Relaxed surfaces of FeZn2Rh3 (P-3m1)

Miller indices refer to the conventional cell with roughly a = 4.2 Å, c = 5.2 Å. A slab's termination, or an adsorbate's site, needn't be the most stable one. Unless it was free, the lattice is the bulk crystal's, which may come from another functional.

A (10-12) slab (10 Fe, 30 Rh and 20 Zn atoms), relaxed in r2SCAN:
60
Lattice="4.2143 0 0 0 17.9015 0 0 0 22.8132" pbc="T T F"
Zn 2.107 0.005 7.102
Zn 2.107 2.996 7.081
Zn 2.107 8.956 7.102
Zn 2.107 11.947 7.081
Rh 0 1.513 7.266
Rh 0 4.487 7.254
Fe 2.107 5.977 7.271
Rh 0 7.452 7.259
Rh 0 10.463 7.266
Rh 0 13.438 7.254
Fe 2.107 14.927 7.271
Rh 0 16.402 7.259
Zn 0 0.018 9.313
Rh 2.107 1.519 9.294
Fe 0 2.982 9.278
Rh 2.107 4.463 9.276
Zn 0 5.981 9.319
Rh 2.107 7.486 9.29
Zn 0 8.969 9.313
Rh 2.107 10.469 9.294
Fe 0 11.933 9.278
Rh 2.107 13.414 9.276
Zn 0 14.932 9.319
Rh 2.107 16.437 9.29
Fe 2.107 0.022 11.407
Rh 0 1.507 11.397
Zn 2.107 3.002 11.415
Rh 0 4.497 11.407
Zn 2.107 5.992 11.398
Rh 0 7.487 11.416
Fe 2.107 8.972 11.407
Rh 0 10.458 11.397
Zn 2.107 11.953 11.415
Rh 0 13.448 11.407
Zn 2.107 14.942 11.398
Rh 0 16.437 11.416
Zn 0 0.025 13.5
Rh 2.107 1.508 13.523
Zn 0 3.012 13.494
Rh 2.107 4.531 13.538
Fe 0 6.011 13.536
Rh 2.107 7.475 13.519
Zn 0 8.976 13.5
Rh 2.107 10.458 13.523
Zn 0 11.963 13.494
Rh 2.107 13.481 13.538
Fe 0 14.962 13.536
Rh 2.107 16.426 13.519
Fe 2.107 3.017 15.542
Rh 0 7.481 15.547
Fe 2.107 11.968 15.542
Rh 0 16.432 15.547
Rh 0 1.542 15.554
Rh 0 4.507 15.559
Rh 0 10.493 15.554
Rh 0 13.458 15.559
Zn 2.107 0.038 15.712
Zn 2.107 5.997 15.732
Zn 2.107 8.989 15.712
Zn 2.107 14.948 15.732

A (11-20) slab (10 Fe, 30 Rh and 20 Zn atoms), relaxed in r2SCAN:
60
Lattice="7.2994 0 0 0 10.3603 0 0 0 22.7687" pbc="T T F"
Zn 2.426 1.721 7.072
Zn 4.873 3.459 7.072
Zn 2.426 6.901 7.072
Zn 4.873 8.639 7.072
Rh 4.886 0.85 7.241
Rh 2.414 4.33 7.241
Rh 4.886 6.03 7.241
Rh 2.414 9.511 7.241
Fe 0 0 7.253
Rh 0 2.59 7.268
Fe 0 5.18 7.253
Rh 0 7.77 7.268
Rh 3.65 2.59 9.246
Rh 3.65 7.77 9.246
Fe 3.65 0 9.252
Rh 1.226 0.866 9.276
Zn 6.072 1.715 9.304
Zn 1.227 3.466 9.304
Rh 6.074 4.314 9.276
Fe 3.65 5.18 9.252
Rh 1.226 6.046 9.276
Zn 6.072 6.895 9.304
Zn 1.227 8.646 9.304
Rh 6.074 9.494 9.276
Fe 0 0 11.384
Rh 4.858 0.828 11.384
Zn 2.45 1.753 11.384
Rh 0 2.59 11.384
Zn 4.849 3.427 11.384
Rh 2.441 4.353 11.384
Fe 0 5.18 11.384
Rh 4.858 6.008 11.384
Zn 2.45 6.933 11.384
Rh 0 7.77 11.384
Zn 4.849 8.607 11.384
Rh 2.441 9.533 11.384
Fe 3.65 0 13.516
Rh 1.226 0.866 13.493
Zn 6.072 1.715 13.464
Rh 3.65 2.59 13.522
Zn 1.227 3.466 13.464
Rh 6.074 4.314 13.493
Fe 3.65 5.18 13.516
Rh 1.226 6.046 13.493
Zn 6.072 6.895 13.464
Rh 3.65 7.77 13.522
Zn 1.227 8.646 13.464
Rh 6.074 9.494 13.493
Fe 0 0 15.516
Rh 4.886 0.85 15.528
Rh 0 2.59 15.5
Rh 2.414 4.33 15.528
Fe 0 5.18 15.516
Rh 4.886 6.03 15.528
Rh 0 7.77 15.5
Rh 2.414 9.511 15.528
Zn 2.426 1.721 15.697
Zn 4.873 3.459 15.697
Zn 2.426 6.901 15.697
Zn 4.873 8.639 15.697

A (0001) slab (4 Fe, 12 Rh and 8 Zn atoms), relaxed in r2SCAN:
24
Lattice="4.2143 0 0 0 7.2994 0 0 0 24.7003" pbc="T T F"
Rh 0 0.054 7.491
Zn 2.107 1.402 7.959
Zn 0 4.82 8.064
Rh 0 2.416 8.946
Rh 2.107 6.141 8.881
Fe 2.107 3.709 9.635
Fe 0 7.267 9.865
Rh 2.107 1.253 10.604
Rh 0 4.844 10.627
Zn 0 2.411 11.511
Zn 2.107 6.11 11.467
Rh 2.107 3.667 12.275
Rh 0 7.283 12.429
Zn 2.107 1.24 13.192
Zn 0 4.84 13.236
Rh 0 2.398 14.099
Rh 2.107 6.106 14.076
Fe 2.107 3.683 14.838
Fe 0 7.241 15.069
Rh 2.107 1.234 15.758
Rh 0 4.809 15.823
Zn 2.107 6.13 16.639
Zn 0 2.25 16.744
Rh 2.107 3.596 17.212

A (10-13) slab (14 Fe, 42 Rh and 28 Zn atoms, net moment 2.1 μB), relaxed in r2SCAN:
84
Lattice="4.2143 0 0 0 24.2255 0 0 0 25.2659" pbc="T T F"
Rh 0 23.289 7.331
Zn 2.107 0.463 7.387
Zn 0 12.511 7.503
Rh 0 1.852 7.79
Rh 2.107 13.962 7.797
Fe 2.107 3.312 8.054
Fe 0 15.411 8.071
Rh 0 4.752 8.29
Rh 2.107 16.846 8.309
Zn 2.107 6.25 8.383
Zn 0 18.339 8.388
Rh 0 7.708 8.807
Rh 2.107 19.781 8.786
Zn 2.107 9.192 8.872
Zn 0 21.247 8.879
Rh 2.107 22.756 9.219
Rh 0 10.63 9.269
Fe 2.107 12.075 9.457
Fe 0 24.213 9.533
Rh 2.107 1.479 9.79
Rh 0 13.562 9.79
Zn 0 2.948 10.076
Zn 2.107 15.042 10.093
Rh 2.107 4.429 10.303
Rh 0 16.527 10.312
Zn 0 5.88 10.568
Zn 2.107 17.986 10.578
Rh 2.107 7.355 10.801
Rh 0 19.46 10.805
Fe 0 8.797 11.047
Fe 2.107 20.933 11.009
Rh 2.107 10.264 11.293
Rh 0 22.371 11.296
Zn 0 11.744 11.604
Zn 2.107 23.855 11.582
Rh 0 1.1 11.864
Rh 2.107 13.195 11.858
Zn 2.107 2.584 12.135
Zn 0 14.687 12.134
Rh 0 4.052 12.391
Rh 2.107 16.154 12.403
Fe 2.107 5.514 12.633
Fe 0 17.627 12.633
Rh 0 6.977 12.875
Rh 2.107 19.101 12.863
Zn 2.107 8.445 13.131
Zn 0 20.567 13.132
Rh 0 9.929 13.402
Rh 2.107 22.06 13.408
Zn 2.107 11.399 13.684
Zn 0 23.511 13.662
Rh 2.107 0.765 13.973
Rh 0 12.884 13.97
Fe 0 2.232 14.219
Fe 2.107 14.322 14.257
Rh 2.107 3.674 14.465
Rh 0 15.795 14.461
Zn 0 5.149 14.698
Zn 2.107 17.268 14.688
Rh 2.107 6.6 14.963
Rh 0 18.727 14.954
Zn 0 8.081 15.19
Zn 2.107 20.213 15.173
Rh 2.107 9.55 15.476
Rh 0 21.693 15.476
Fe 0 11.042 15.733
Fe 2.107 23.18 15.809
Rh 0 0.399 15.996
Rh 2.107 12.499 16.047
Zn 2.107 1.837 16.394
Zn 0 14.007 16.387
Rh 0 3.321 16.459
Rh 2.107 15.473 16.48
Zn 2.107 4.779 16.883
Zn 0 16.916 16.878
Rh 0 6.277 16.976
Rh 2.107 18.408 16.957
Fe 2.107 7.716 17.212
Fe 0 19.844 17.195
Rh 0 9.177 17.476
Rh 2.107 21.293 17.469
Zn 0 22.743 17.762
Zn 2.107 10.566 17.879
Rh 0 11.966 17.935
